Relaxed structures: I4/mmm MoSi2(110) on Fd-3m HfW2(111)

4 cells of MoSi2(110) on 3 of HfW2(111), with [1-1-1] along [1-21]; the film is strained by +2.5% and +2.3% in the plane and −0.7% along its normal. The learned potential PET-MAD placed the film on the substrate, for up to three pairs of terminations. DFT then relaxed up to 6 Å on each side of the interface, with the rest of the substrate held and the rest of the film rigid, and the same atoms of each slab alone.

The interface (18 Hf, 24 Mo, 48 Si and 36 W atoms), relaxed in r2SCAN+rVV10:
126
Lattice="0 9.2568 0 -8.0166 -4.6284 0 0 0 38.4" pbc="T T F"
Hf -5.338 -3.08 6.924
Hf -8.01 1.549 6.924
Hf -2.666 1.549 6.924
W -5.334 0.003 7.338
W -8.006 4.631 7.338
W -2.661 4.631 7.338
Hf -8.004 -1.539 7.844
Hf -5.332 3.09 7.844
Hf -2.66 7.718 7.844
W -5.339 -1.544 9.459
W -6.676 0.773 9.459
W -4.004 0.771 9.455
W -1.332 0.773 9.459
W -8.011 3.085 9.459
W -2.667 3.085 9.459
W -6.676 5.4 9.455
W -4.004 5.401 9.459
W -1.332 5.4 9.455
Hf -8.013 -1.542 11.096
Hf -5.341 3.086 11.096
Hf -2.669 7.714 11.096
W -8.015 1.542 11.633
W -2.67 1.542 11.633
W -5.343 6.17 11.633
Hf -5.344 0 12.187
Hf 0 0 12.187
Hf -2.672 4.628 12.187
W -6.67 -2.311 13.823
W -3.998 -2.306 13.825
W -8.013 0 13.825
W -2.668 0.011 13.825
W -6.681 2.314 13.831
W -4.007 2.321 13.823
W -1.34 2.317 13.827
W -5.339 4.64 13.826
W -1.324 6.942 13.827
Hf -8.002 -4.618 15.457
Hf -5.337 0.003 15.453
Hf -2.671 4.638 15.456
W -8.001 -1.543 15.99
W -2.658 -1.529 15.994
W -5.338 3.106 15.995
Hf -5.311 -3.064 16.589
Hf -8.004 1.523 16.593
Hf -2.69 1.565 16.582
W -1.308 8.499 18.148
W -7.999 -3.099 18.165
W -6.594 -0.884 18.18
W -3.94 -0.661 18.198
W -5.468 1.526 18.181
W -1.4 3.76 18.18
W -6.682 3.874 18.185
W -4.053 3.994 18.182
W -2.546 6.179 18.199
Si -6.829 2.232 20.337
Si -1.485 2.229 20.315
Si -6.769 -2.354 20.384
Mo -4.184 -2.405 20.393
Si -5.419 -0.034 20.363
Si -2.685 -0.025 20.361
Mo -4.047 2.207 20.412
Si -5.417 4.591 20.385
Si -2.742 4.589 20.363
Mo -0.12 4.671 20.418
Si -1.373 6.957 20.37
Mo -0.059 -0.029 20.48
Mo -6.115 -3.519 22.6
Si -7.462 -1.182 22.573
Si -4.765 -1.216 22.589
Mo -2.117 -1.211 22.589
Mo -6.093 1.12 22.604
Si -3.436 1.111 22.62
Si -0.761 1.123 22.637
Si -7.436 3.421 22.64
Si -4.758 3.401 22.575
Mo -2.084 3.435 22.601
Si -0.762 5.741 22.624
Si -3.445 5.75 22.588
Mo -4.104 -2.362 24.839
Si -5.449 -0.032 24.846
Mo -0.097 -0.047 24.85
Mo -4.101 2.265 24.844
Si -5.445 4.597 24.85
Si -2.758 4.566 24.844
Mo -0.096 4.585 24.844
Si -6.765 -2.373 24.851
Si -2.76 -0.062 24.858
Si -6.762 2.249 24.858
Si -1.44 2.288 24.858
Si -1.443 6.911 24.858
Mo -6.106 -3.519 27.089
Si -7.454 -1.183 27.09
Si -4.763 -1.224 27.09
Mo -2.097 -1.205 27.089
Mo -6.106 1.109 27.089
Si -3.445 1.131 27.09
Si -0.755 1.09 27.09
Si -7.454 3.445 27.09
Si -4.763 3.405 27.09
Mo -2.097 3.424 27.089
Si -0.755 5.719 27.09
Si -3.445 5.759 27.09
Si -6.764 -2.378 29.336
Mo -4.1 -2.362 29.293
Si -2.755 -0.064 29.336
Si -5.45 -0.028 29.336
Mo -0.092 -0.048 29.293
Si -6.764 2.25 29.336
Mo -4.1 2.266 29.293
Si -1.441 2.286 29.336
Si -5.45 4.6 29.336
Si -2.755 4.564 29.336
Mo -0.092 4.58 29.293
Si -1.441 6.915 29.336
Mo -6.101 -3.517 31.454
Si -7.451 -1.182 31.538
Si -4.754 -1.223 31.537
Mo -2.093 -1.202 31.454
Mo -6.101 1.112 31.454
Si -3.442 1.132 31.538
Si -0.746 1.091 31.537
Si -7.451 3.447 31.538
Si -4.754 3.405 31.537
Mo -2.093 3.426 31.454
Si -0.746 5.719 31.537
Si -3.442 5.761 31.538

The strained slab of I4/mmm MoSi2(110) alone (24 Mo and 48 Si atoms), relaxed in r2SCAN+rVV10:
72
Lattice="0 9.2568 0 -8.0166 -4.6284 0 0 0 25.6" pbc="T T F"
Si -6.722 -2.412 7.196
Si -2.713 -0.097 7.196
Si -5.428 0.021 7.196
Si -6.722 2.217 7.196
Si -1.419 2.335 7.196
Si -2.713 4.531 7.196
Si -5.428 4.649 7.196
Si -1.419 6.964 7.196
Mo -4.07 2.276 7.287
Mo -0.062 4.59 7.287
Mo -4.071 6.904 7.287
Mo -0.062 9.219 7.287
Si -7.421 -1.174 9.406
Si -4.729 -1.217 9.406
Si -3.413 1.14 9.406
Si -0.72 1.098 9.406
Si -4.729 3.412 9.406
Si -7.421 3.454 9.406
Si -0.72 5.726 9.406
Si -3.413 5.768 9.406
Mo -6.075 1.119 9.451
Mo -2.067 3.433 9.451
Mo -6.075 5.747 9.451
Mo -2.067 8.061 9.451
Si -6.737 -2.363 11.672
Si -5.413 -0.028 11.671
Si -2.728 -0.049 11.672
Si -6.737 2.266 11.672
Mo -4.071 2.276 11.673
Si -1.405 2.286 11.671
Si -5.413 4.6 11.671
Si -2.728 4.58 11.672
Mo -0.063 4.59 11.673
Mo -4.071 6.904 11.673
Si -1.405 6.914 11.671
Mo -0.063 9.219 11.673
Si -7.422 -1.175 13.913
Si -4.731 -1.215 13.913
Mo -6.074 1.118 13.912
Si -3.414 1.139 13.913
Si -0.723 1.099 13.913
Si -4.731 3.413 13.913
Mo -2.066 3.432 13.912
Si -7.422 3.454 13.913
Mo -6.074 5.746 13.912
Si -0.723 5.727 13.913
Si -3.414 5.768 13.913
Mo -2.066 8.061 13.912
Mo -4.068 2.275 16.116
Mo -0.06 4.589 16.116
Mo -4.068 6.903 16.116
Mo -0.06 9.217 16.116
Si -6.732 -2.37 16.159
Si -2.724 -0.055 16.159
Si -5.418 -0.02 16.159
Si -6.732 2.259 16.159
Si -1.41 2.295 16.159
Si -5.418 4.609 16.159
Si -2.724 4.573 16.159
Si -1.41 6.923 16.159
Mo -6.069 1.12 18.277
Mo -2.061 3.435 18.277
Mo -6.069 5.749 18.277
Mo -2.061 8.063 18.277
Si -7.419 -1.173 18.36
Si -4.723 -1.215 18.36
Si -3.411 1.141 18.36
Si -0.714 1.099 18.36
Si -4.723 3.414 18.36
Si -7.419 3.455 18.36
Si -0.714 5.728 18.36
Si -3.411 5.769 18.36

The interface (18 Hf, 24 Mo, 48 Si and 36 W atoms), relaxed in r2SCAN+rVV10:
126
Lattice="0 9.2568 0 -8.0166 -4.6284 0 0 0 38.4" pbc="T T F"
W -5.344 -1.52 7.034
W -4.027 0.75 7.032
W -6.654 0.751 7.035
W -1.309 0.751 7.035
W -2.672 3.108 7.034
W -6.699 5.378 7.032
W -3.981 5.379 7.035
W -1.355 5.378 7.032
W 0 7.736 7.034
Hf -8.015 -1.544 8.513
Hf -5.342 3.085 8.513
Hf -2.67 7.713 8.513
W -8.015 1.541 9.14
W -2.67 1.541 9.14
W -5.342 6.17 9.14
Hf -5.343 -0.001 9.644
Hf -8.016 4.627 9.644
Hf -2.671 4.627 9.644
W -6.681 -2.314 11.311
W -4.007 -2.314 11.311
W -2.672 -0.002 11.309
W -6.679 2.314 11.311
W -4.009 2.314 11.311
W -1.334 2.314 11.311
W -5.344 4.626 11.309
W 0 4.626 11.309
W -1.336 6.942 11.311
Hf -5.344 0 12.952
Hf 0 0 12.952
Hf -2.672 4.628 12.952
W -2.676 -1.536 13.498
W -5.349 3.09 13.486
W -0.004 3.085 13.498
Hf -5.347 -3.074 14.052
Hf -2.667 1.54 14.051
Hf -0.009 6.171 14.055
W -3.99 3.876 15.638
W -6.677 -0.767 15.695
W -4.03 -0.76 15.701
W -1.336 -0.761 15.694
W -5.354 1.534 15.671
W -0.005 1.529 15.704
W -6.693 3.866 15.668
W -1.335 3.869 15.683
W -2.668 6.178 15.688
Hf -5.351 -3.043 17.323
Hf -2.643 1.528 17.318
Hf -0.031 6.168 17.344
W -2.703 4.629 17.926
W -5.366 0.065 17.995
Hf -5.295 3.106 18.007
W -7.976 4.597 17.993
Hf -8.008 -1.532 18.19
Hf -2.659 -1.524 18.191
Si -6.713 -3.726 20.017
Si -6.916 0.689 19.995
Si -3.935 0.716 20.013
Si -2.807 3.021 20
Si -4.154 5.359 20.009
Si -0.21 7.59 19.996
Mo -5.415 -1.56 20.249
Mo -1.408 0.765 20.248
Mo -1.478 5.347 20.277
Mo -5.471 3.067 20.458
Si -0.216 3.052 20.65
Si -2.835 7.591 20.649
Si -6.102 -0.413 22.425
Si -0.764 -0.401 22.426
Mo -7.494 1.876 22.433
Mo -7.434 -2.766 22.549
Si -4.801 -2.738 22.465
Mo -3.468 -0.378 22.546
Si -4.777 1.885 22.479
Si -2.126 1.887 22.462
Si -6.131 4.226 22.489
Mo -3.434 4.22 22.482
Si -0.818 4.259 22.58
Si -2.09 6.467 22.58
Mo -5.451 -1.574 24.738
Si -2.792 -1.547 24.741
Mo -1.445 0.742 24.737
Si -6.792 0.76 24.705
Mo -5.462 3.05 24.731
Si -0.092 3.031 24.742
Si -2.798 3.066 24.717
Si -4.116 5.349 24.718
Si -0.093 7.668 24.706
Si -6.796 -3.886 24.763
Si -4.118 0.735 24.762
Mo -1.44 5.371 24.759
Mo -7.457 -2.732 26.979
Si -4.797 -2.711 26.98
Si -6.115 -0.437 26.979
Mo -3.449 -0.418 26.979
Si -0.789 -0.396 26.98
Mo -7.457 1.896 26.979
Si -4.797 1.918 26.98
Si -2.107 1.877 26.979
Si -6.115 4.191 26.979
Mo -3.449 4.21 26.979
Si -0.789 4.232 26.98
Si -2.107 6.505 26.979
Si -6.801 -3.87 29.225
Mo -5.452 -1.575 29.183
Si -2.793 -1.555 29.225
Si -4.107 0.723 29.226
Mo -1.443 0.739 29.183
Si -6.801 0.759 29.225
Si -0.099 3.037 29.226
Mo -5.452 3.053 29.183
Si -2.793 3.073 29.225
Si -4.107 5.351 29.226
Mo -1.443 5.367 29.183
Si -0.099 7.665 29.226
Mo -7.452 -2.73 31.344
Mo -3.444 -0.416 31.344
Mo -7.452 1.899 31.344
Mo -3.444 4.213 31.344
Si -4.794 -2.709 31.427
Si -6.106 -0.436 31.426
Si -0.786 -0.395 31.427
Si -4.794 1.919 31.427
Si -2.098 1.878 31.426
Si -6.106 4.192 31.426
Si -0.786 4.233 31.427
Si -2.098 6.506 31.426
